Relaxed structures from a DFT study of the reaction Si2H6(g) → Si2H5* + H* (dissociative adsorption; Si2H5 goes to the Sn atom and H to the Ge atom) at neighbouring atoms of two dimers in one row (bare Ge and bare Sn) on clean Ge(001)-2×1

They can include metastable forms and reference structures, such as a clean host or a free molecule. Learned potentials proposed many of the starting structures, and made any amorphous part.

A slab (Ge111H32Sn), relaxed in r2SCAN+rVV10 with the first 64 atoms held:
144
Lattice="16.001 0 0 0 16.001 0 0 0 27.5" pbc="T T F"
H 2 0.829 6
H 6 0.829 6
H 10.001 0.829 6
H 14.001 0.829 6
H 2 3.171 6
H 6 3.171 6
H 10.001 3.171 6
H 14.001 3.171 6
H 2 4.829 6
H 6 4.829 6
H 10.001 4.829 6
H 14.001 4.829 6
H 2 7.171 6
H 6 7.171 6
H 10.001 7.171 6
H 14.001 7.171 6
H 2 8.83 6
H 6 8.83 6
H 10.001 8.83 6
H 14.001 8.83 6
H 2 11.172 6
H 6 11.172 6
H 10.001 11.172 6
H 14.001 11.172 6
H 2 12.83 6
H 6 12.83 6
H 10.001 12.83 6
H 14.001 12.83 6
H 2 15.172 6
H 6 15.172 6
H 10.001 15.172 6
H 14.001 15.172 6
Ge 2 2 7
Ge 6 2 7
Ge 10.001 2 7
Ge 14.001 2 7
Ge 2 6 7
Ge 6 6 7
Ge 10.001 6 7
Ge 14.001 6 7
Ge 2 10.001 7
Ge 6 10.001 7
Ge 10.001 10.001 7
Ge 14.001 10.001 7
Ge 2 14.001 7
Ge 6 14.001 7
Ge 10.001 14.001 7
Ge 14.001 14.001 7
Ge 0 2 8.414
Ge 4 2 8.414
Ge 8.001 2 8.414
Ge 12.001 2 8.414
Ge 0 6 8.414
Ge 4 6 8.414
Ge 8.001 6 8.414
Ge 12.001 6 8.414
Ge 0 10.001 8.414
Ge 4 10.001 8.414
Ge 8.001 10.001 8.414
Ge 12.001 10.001 8.414
Ge 0 14.001 8.414
Ge 4 14.001 8.414
Ge 8.001 14.001 8.414
Ge 12.001 14.001 8.414
Ge 4.06 0.002 9.82
Ge 12.061 0 9.827
Ge 15.989 0.001 9.823
Ge 4.009 4.001 9.822
Ge 7.931 4 9.823
Ge 12.011 4.001 9.825
Ge 15.935 4 9.822
Ge 4.061 7.999 9.82
Ge 7.993 8.002 9.829
Ge 12.061 8.001 9.828
Ge 15.99 8.001 9.824
Ge 4.019 12 9.825
Ge 7.938 12 9.825
Ge 12.017 12.001 9.823
Ge 15.939 12.001 9.822
Ge 7.993 15.999 9.83
Ge 2.032 0.002 11.144
Ge 1.965 4.002 11.143
Ge 9.963 3.997 11.141
Ge 2.034 8.002 11.141
Ge 1.969 12.002 11.14
Ge 9.973 11.994 11.14
Ge 10.035 8.013 11.163
Ge 10.035 15.983 11.165
Ge 6.026 0.007 11.32
Ge 14.033 0.004 11.324
Ge 5.963 4.001 11.326
Ge 13.969 4 11.33
Ge 6.028 7.995 11.32
Ge 14.034 7.998 11.325
Ge 5.973 12.002 11.333
Ge 13.973 12.002 11.327
Ge 1.998 2.003 12.531
Ge 9.995 1.999 12.539
Ge 1.999 6.002 12.531
Ge 9.996 5.998 12.536
Ge 2.001 10.003 12.53
Ge 2.002 14.001 12.531
Ge 9.996 10.02 12.558
Ge 9.996 13.969 12.552
Ge 5.994 2.004 12.787
Ge 14 2.001 12.788
Ge 5.996 5.998 12.787
Ge 14.001 5.999 12.789
Ge 5.997 9.988 12.777
Ge 14.008 9.997 12.778
Ge 5.997 14.015 12.779
Ge 14.009 14.007 12.78
Ge 3.909 1.871 14.127
Ge 11.914 1.88 14.127
Ge 0.085 2.129 14.125
Ge 8.073 2.159 14.136
Ge 8.077 5.847 14.129
Ge 0.087 5.87 14.124
Ge 3.91 6.129 14.127
Ge 11.915 6.131 14.124
Ge 3.917 9.869 14.119
Ge 11.932 9.875 14.126
Ge 0.087 10.129 14.121
Ge 8.065 10.081 14.131
Ge 0.089 13.869 14.125
Ge 8.069 13.922 14.123
Ge 3.917 14.135 14.122
Ge 11.933 14.128 14.122
Ge 8.986 0.041 14.881
Ge 3.01 4.001 14.915
Ge 11.012 4.005 14.919
Ge 0.99 8 14.908
Ge 8.987 7.965 14.888
Ge 3.028 12.001 14.909
Ge 0.986 15.999 14.913
Ge 11.107 12.003 14.973
Ge 3.376 -0.001 15.741
Ge 11.366 0.003 15.724
Ge 0.619 4 15.738
Ge 3.377 8.002 15.735
Ge 11.371 8 15.733
Ge 0.632 11.997 15.737
Ge 8.621 4.005 15.755
Sn 8.553 12.005 15.994

A slab (Ge111H38Si2Sn), relaxed in r2SCAN+rVV10 with the first 64 atoms held:
152
Lattice="16.001 0 0 0 16.001 0 0 0 27.5" pbc="T T F"
H 2 0.829 6
H 6 0.829 6
H 10.001 0.829 6
H 14.001 0.829 6
H 2 3.171 6
H 6 3.171 6
H 10.001 3.171 6
H 14.001 3.171 6
H 2 4.829 6
H 6 4.829 6
H 10.001 4.829 6
H 14.001 4.829 6
H 2 7.171 6
H 6 7.171 6
H 10.001 7.171 6
H 14.001 7.171 6
H 2 8.83 6
H 6 8.83 6
H 10.001 8.83 6
H 14.001 8.83 6
H 2 11.172 6
H 6 11.172 6
H 10.001 11.172 6
H 14.001 11.172 6
H 2 12.83 6
H 6 12.83 6
H 10.001 12.83 6
H 14.001 12.83 6
H 2 15.172 6
H 6 15.172 6
H 10.001 15.172 6
H 14.001 15.172 6
Ge 2 2 7
Ge 6 2 7
Ge 10.001 2 7
Ge 14.001 2 7
Ge 2 6 7
Ge 6 6 7
Ge 10.001 6 7
Ge 14.001 6 7
Ge 2 10.001 7
Ge 6 10.001 7
Ge 10.001 10.001 7
Ge 14.001 10.001 7
Ge 2 14.001 7
Ge 6 14.001 7
Ge 10.001 14.001 7
Ge 14.001 14.001 7
Ge 0 2 8.414
Ge 4 2 8.414
Ge 8.001 2 8.414
Ge 12.001 2 8.414
Ge 0 6 8.414
Ge 4 6 8.414
Ge 8.001 6 8.414
Ge 12.001 6 8.414
Ge 0 10.001 8.414
Ge 4 10.001 8.414
Ge 8.001 10.001 8.414
Ge 12.001 10.001 8.414
Ge 0 14.001 8.414
Ge 4 14.001 8.414
Ge 8.001 14.001 8.414
Ge 12.001 14.001 8.414
Ge 4.062 0.003 9.821
Ge 7.994 -0.001 9.83
Ge 12.058 -0.001 9.828
Ge 15.99 0.002 9.824
Ge 4.011 4.001 9.825
Ge 7.938 4.001 9.824
Ge 12.015 3.995 9.818
Ge 15.936 4 9.823
Ge 4.059 7.999 9.82
Ge 7.99 8.002 9.827
Ge 12.057 8.002 9.824
Ge 15.984 8.001 9.82
Ge 4.02 12 9.828
Ge 7.944 12 9.828
Ge 12.019 12.003 9.819
Ge 15.94 12.001 9.823
Ge 2.035 0.005 11.146
Ge 1.964 4.005 11.145
Ge 9.976 3.988 11.137
Ge 2.026 8.005 11.137
Ge 1.971 12.001 11.145
Ge 9.984 11.996 11.142
Ge 10.032 8.01 11.158
Ge 10.034 15.983 11.168
Ge 6.028 0.008 11.321
Ge 14.032 0.003 11.323
Ge 5.967 4.004 11.328
Ge 13.966 3.998 11.325
Ge 6.024 7.997 11.319
Ge 14.027 7.998 11.321
Ge 5.976 12 11.337
Ge 13.971 12.002 11.324
Ge 2 2.007 12.54
Ge 9.996 1.995 12.546
Ge 1.988 6.011 12.528
Ge 10 5.986 12.513
Ge 1.995 9.998 12.535
Ge 9.999 10.022 12.545
Ge 2.001 14.003 12.533
Ge 9.999 13.971 12.556
Ge 5.998 2.007 12.788
Ge 13.998 1.999 12.786
Ge 5.999 6.003 12.789
Ge 13.982 5.999 12.781
Ge 6.001 9.986 12.785
Ge 13.989 9.997 12.776
Ge 5.999 14.016 12.782
Ge 14.004 14.006 12.779
Ge 3.917 1.873 14.135
Ge 11.917 1.877 14.134
Ge 0.08 2.126 14.128
Ge 8.072 2.168 14.144
Ge 0.065 5.86 14.117
Ge 8.113 5.864 14.08
Ge 3.898 6.123 14.113
Ge 11.899 6.14 14.123
Ge 3.91 9.871 14.126
Ge 11.918 9.866 14.132
Ge 0.069 10.137 14.116
Ge 8.095 10.094 14.1
Ge 0.085 13.873 14.122
Ge 8.07 13.93 14.129
Ge 3.917 14.134 14.126
Ge 11.931 14.126 14.13
Ge 0.983 -0.001 14.915
Ge 8.988 0.049 14.891
Ge 3.008 3.997 14.92
Ge 11.014 4.007 14.909
Ge 0.93 7.996 14.907
Ge 3.018 12.005 14.913
Ge 8.952 7.977 15.008
Ge 11.099 12 14.969
H 6.064 8.122 15.49
Ge 3.373 -0.001 15.743
Ge 11.371 0.002 15.732
Ge 0.613 4 15.74
Ge 8.628 4.037 15.731
Ge 3.319 7.994 15.714
Ge 0.623 12 15.733
Ge 11.409 7.997 15.782
Sn 8.554 11.998 15.984
H 8.082 7.896 16.747
H 5.548 4.929 16.849
Si 6.526 7.938 16.881
H 6.284 9.166 17.677
Si 5.845 5.938 17.898
H 4.623 6.21 18.694
H 6.92 5.44 18.789

A slab (Ge111H38Si2Sn), relaxed in r2SCAN+rVV10 with the first 64 atoms held:
152
Lattice="16.001 0 0 0 16.001 0 0 0 27.5" pbc="T T F"
H 2 0.829 6
H 6 0.829 6
H 10.001 0.829 6
H 14.001 0.829 6
H 2 3.171 6
H 6 3.171 6
H 10.001 3.171 6
H 14.001 3.171 6
H 2 4.829 6
H 6 4.829 6
H 10.001 4.829 6
H 14.001 4.829 6
H 2 7.171 6
H 6 7.171 6
H 10.001 7.171 6
H 14.001 7.171 6
H 2 8.83 6
H 6 8.83 6
H 10.001 8.83 6
H 14.001 8.83 6
H 2 11.172 6
H 6 11.172 6
H 10.001 11.172 6
H 14.001 11.172 6
H 2 12.83 6
H 6 12.83 6
H 10.001 12.83 6
H 14.001 12.83 6
H 2 15.172 6
H 6 15.172 6
H 10.001 15.172 6
H 14.001 15.172 6
Ge 2 2 7
Ge 6 2 7
Ge 10.001 2 7
Ge 14.001 2 7
Ge 2 6 7
Ge 6 6 7
Ge 10.001 6 7
Ge 14.001 6 7
Ge 2 10.001 7
Ge 6 10.001 7
Ge 10.001 10.001 7
Ge 14.001 10.001 7
Ge 2 14.001 7
Ge 6 14.001 7
Ge 10.001 14.001 7
Ge 14.001 14.001 7
Ge 0 2 8.414
Ge 4 2 8.414
Ge 8.001 2 8.414
Ge 12.001 2 8.414
Ge 0 6 8.414
Ge 4 6 8.414
Ge 8.001 6 8.414
Ge 12.001 6 8.414
Ge 0 10.001 8.414
Ge 4 10.001 8.414
Ge 8.001 10.001 8.414
Ge 12.001 10.001 8.414
Ge 0 14.001 8.414
Ge 4 14.001 8.414
Ge 8.001 14.001 8.414
Ge 12.001 14.001 8.414
Ge 4.063 0.002 9.821
Ge 7.993 -0.002 9.83
Ge 12.058 -0.001 9.828
Ge 15.99 0.002 9.823
Ge 4.012 4 9.824
Ge 7.936 4.001 9.824
Ge 12.016 3.996 9.82
Ge 15.936 4.001 9.823
Ge 4.061 7.999 9.819
Ge 7.991 8.002 9.828
Ge 12.056 8.002 9.826
Ge 15.986 7.999 9.82
Ge 4.018 12.001 9.827
Ge 7.94 12 9.827
Ge 12.013 12.001 9.822
Ge 15.937 12.002 9.82
Ge 2.034 0.001 11.143
Ge 1.966 4 11.144
Ge 9.973 3.99 11.136
Ge 2.03 7.998 11.138
Ge 1.968 12.001 11.139
Ge 9.975 11.993 11.149
Ge 10.032 8.011 11.162
Ge 10.033 15.982 11.167
Ge 6.028 0.007 11.323
Ge 14.032 0.007 11.323
Ge 5.967 4.005 11.329
Ge 13.968 4.001 11.327
Ge 6.025 7.998 11.32
Ge 14.03 7.997 11.32
Ge 5.974 12.002 11.337
Ge 13.97 12.003 11.322
Ge 1.998 2 12.535
Ge 9.996 1.996 12.542
Ge 1.996 6.002 12.532
Ge 9.998 5.987 12.517
Ge 1.991 9.998 12.524
Ge 2.001 13.999 12.531
Ge 9.984 10.018 12.561
Ge 9.998 13.971 12.559
Ge 5.998 2.006 12.789
Ge 13.997 2.003 12.789
Ge 6 6.004 12.79
Ge 13.988 6 12.785
Ge 5.994 9.989 12.784
Ge 13.993 9.997 12.77
Ge 5.996 14.015 12.785
Ge 14.006 14.009 12.776
Ge 3.912 1.875 14.128
Ge 11.912 1.883 14.133
Ge 0.082 2.132 14.128
Ge 8.074 2.168 14.141
Ge 0.076 5.867 14.119
Ge 8.107 5.859 14.09
Ge 3.91 6.131 14.128
Ge 11.902 6.14 14.123
Ge 3.902 9.874 14.112
Ge 11.924 9.868 14.125
Ge 0.072 10.136 14.111
Ge 8.069 10.095 14.128
Ge 0.085 13.876 14.119
Ge 8.069 13.932 14.134
Ge 3.913 14.135 14.127
Ge 11.936 14.133 14.128
Ge 0.983 0.003 14.913
Ge 8.99 0.05 14.892
Ge 3.01 4.003 14.915
Ge 11.007 4.013 14.915
Ge 0.956 8.004 14.899
Ge 3.011 12.004 14.911
Ge 8.948 7.975 14.983
Ge 11.121 12.003 14.967
Ge 3.374 0.003 15.74
Ge 11.374 0.006 15.733
Ge 0.618 4.004 15.74
Ge 8.617 4.033 15.739
Ge 3.341 8.009 15.717
Ge 0.612 12.001 15.73
Ge 11.395 8.003 15.761
Sn 8.578 12.006 15.988
H 6.197 6.8 16.594
H 8.244 8.058 16.837
H 5.482 10.447 16.905
Si 6.931 7.677 17.534
Si 5.822 9.656 18.114
H 7.363 6.899 18.722
H 4.589 9.304 18.859
H 6.72 10.449 18.991

A slab (Ge111H38Si2Sn), relaxed in r2SCAN+rVV10 with the first 64 atoms held:
152
Lattice="16.001 0 0 0 16.001 0 0 0 27.5" pbc="T T F"
H 2 0.829 6
H 6 0.829 6
H 10.001 0.829 6
H 14.001 0.829 6
H 2 3.171 6
H 6 3.171 6
H 10.001 3.171 6
H 14.001 3.171 6
H 2 4.829 6
H 6 4.829 6
H 10.001 4.829 6
H 14.001 4.829 6
H 2 7.171 6
H 6 7.171 6
H 10.001 7.171 6
H 14.001 7.171 6
H 2 8.83 6
H 6 8.83 6
H 10.001 8.83 6
H 14.001 8.83 6
H 2 11.172 6
H 6 11.172 6
H 10.001 11.172 6
H 14.001 11.172 6
H 2 12.83 6
H 6 12.83 6
H 10.001 12.83 6
H 14.001 12.83 6
H 2 15.172 6
H 6 15.172 6
H 10.001 15.172 6
H 14.001 15.172 6
Ge 2 2 7
Ge 6 2 7
Ge 10.001 2 7
Ge 14.001 2 7
Ge 2 6 7
Ge 6 6 7
Ge 10.001 6 7
Ge 14.001 6 7
Ge 2 10.001 7
Ge 6 10.001 7
Ge 10.001 10.001 7
Ge 14.001 10.001 7
Ge 2 14.001 7
Ge 6 14.001 7
Ge 10.001 14.001 7
Ge 14.001 14.001 7
Ge 0 2 8.414
Ge 4 2 8.414
Ge 8.001 2 8.414
Ge 12.001 2 8.414
Ge 0 6 8.414
Ge 4 6 8.414
Ge 8.001 6 8.414
Ge 12.001 6 8.414
Ge 0 10.001 8.414
Ge 4 10.001 8.414
Ge 8.001 10.001 8.414
Ge 12.001 10.001 8.414
Ge 0 14.001 8.414
Ge 4 14.001 8.414
Ge 8.001 14.001 8.414
Ge 12.001 14.001 8.414
Ge 4.058 0.002 9.821
Ge 7.992 -0.001 9.829
Ge 12.063 -0.001 9.828
Ge 15.991 0.002 9.823
Ge 4.008 4 9.823
Ge 7.931 4.001 9.823
Ge 12.012 4 9.825
Ge 15.936 4.001 9.824
Ge 4.057 7.998 9.82
Ge 7.992 8.002 9.827
Ge 12.061 8.001 9.828
Ge 15.984 7.996 9.818
Ge 4.017 12.001 9.825
Ge 7.939 12.002 9.824
Ge 12.02 12.001 9.822
Ge 15.942 12.002 9.821
Ge 1.965 3.997 11.147
Ge 9.962 4.001 11.141
Ge 2.022 7.993 11.138
Ge 1.971 11.998 11.141
Ge 9.976 12.002 11.138
Ge 2.031 15.995 11.15
Ge 10.034 8.015 11.161
Ge 10.037 15.989 11.162
Ge 6.026 0.007 11.319
Ge 14.037 0.002 11.326
Ge 5.963 4.002 11.328
Ge 13.969 4 11.33
Ge 6.025 7.995 11.317
Ge 14.034 7.999 11.325
Ge 5.974 12.002 11.331
Ge 13.977 12.002 11.324
Ge 2 1.997 12.537
Ge 9.999 2.002 12.539
Ge 1.999 5.998 12.535
Ge 9.997 6.001 12.537
Ge 1.999 9.99 12.514
Ge 2.013 13.995 12.537
Ge 10.002 10.027 12.551
Ge 10.005 13.977 12.552
Ge 5.996 2.004 12.787
Ge 14.006 2.001 12.79
Ge 5.997 6.001 12.788
Ge 14.002 6 12.79
Ge 5.997 9.987 12.773
Ge 14.019 10 12.779
Ge 5.998 14.017 12.778
Ge 14.025 14.004 12.783
Ge 3.914 1.872 14.131
Ge 11.918 1.881 14.128
Ge 0.089 2.127 14.135
Ge 8.076 2.16 14.133
Ge 0.085 5.867 14.13
Ge 8.078 5.853 14.132
Ge 3.914 6.131 14.131
Ge 11.915 6.13 14.128
Ge 3.896 9.868 14.074
Ge 11.938 9.881 14.121
Ge 0.1 10.145 14.123
Ge 8.069 10.088 14.118
Ge 0.105 13.858 14.133
Ge 8.072 13.931 14.119
Ge 3.915 14.139 14.113
Ge 11.942 14.132 14.123
Ge 8.992 0.044 14.884
Ge 3.013 4.002 14.921
Ge 11.014 4.005 14.924
Ge 0.976 8.005 14.897
Ge 8.987 7.973 14.886
Ge 0.996 15.995 14.908
Ge 3.086 11.997 14.996
Ge 11.12 12.008 14.978
Ge 11.374 0.005 15.727
Ge 0.622 4 15.745
Ge 3.361 8.021 15.707
Ge 11.37 8.008 15.728
Ge 3.382 15.996 15.736
Ge 8.62 4.006 15.753
Ge 0.633 11.997 15.773
Sn 8.558 12.01 15.976
H 6.3 9.206 16.652
H 4.177 11.92 16.661
Si 5.867 9.556 18.029
Si 4.167 11.176 18.003
H 2.808 10.603 18.147
H 5.342 8.35 18.715
H 7.029 10.089 18.783
H 4.364 12.254 19.004
